Relaxed structures: Im-3m W(110) on P4/mmm TaRu(101)

2 cells of W(110) on 1 of TaRu(101), with [001] along [010]; the film is strained by +1.8% and −3.7% in the plane and +0.9% along its normal. The learned potential PET-MAD placed the film on the substrate, for up to three pairs of terminations. DFT then relaxed up to 6 Å on each side of the interface, with the rest of the substrate held and the rest of the film rigid, and the same atoms of each slab alone.

The interface (Ru6Ta6W12), relaxed in r2SCAN+rVV10:
24
Lattice="3.0418 0 0 0 4.5458 0 0 0 38.4" pbc="T T F"
Ta 0.001 3.039 6.821
Ru 1.524 0.77 7.032
Ta 0 0.764 9.072
Ru 1.519 3.041 9.085
Ru 1.521 0.712 11.351
Ta 0 2.985 11.351
Ru 1.52 2.963 13.457
Ta 0 0.637 13.703
Ta 3.04 2.425 15.763
Ru 1.519 0.1 16.006
Ta 3.04 0.079 18.124
Ru 1.519 2.344 18.153
W 1.519 0.065 20.407
W 3.039 2.341 20.404
W 3.04 0.065 22.638
W 1.519 2.337 22.657
W 1.519 0.062 24.914
W 3.04 2.335 24.889
W 3.04 0.062 27.157
W 1.519 2.335 27.157
W 1.522 0.059 29.401
W 0.001 2.332 29.401
W 0.006 0.058 31.581
W 1.527 2.331 31.581

The strained slab of Im-3m W(110) alone (W12), relaxed in r2SCAN+rVV10:
12
Lattice="3.0418 0 0 0 4.5458 0 0 0 25.6" pbc="T T F"
W 1.516 0.007 7.226
W 3.037 2.28 7.226
W 3.034 0.008 9.414
W 1.514 2.281 9.414
W 1.513 0.009 11.675
W 3.034 2.282 11.675
W 3.033 0.01 13.931
W 1.512 2.283 13.931
W 1.515 0.008 16.175
W 3.036 2.281 16.175
W 3.041 0.007 18.355
W 1.52 2.28 18.355
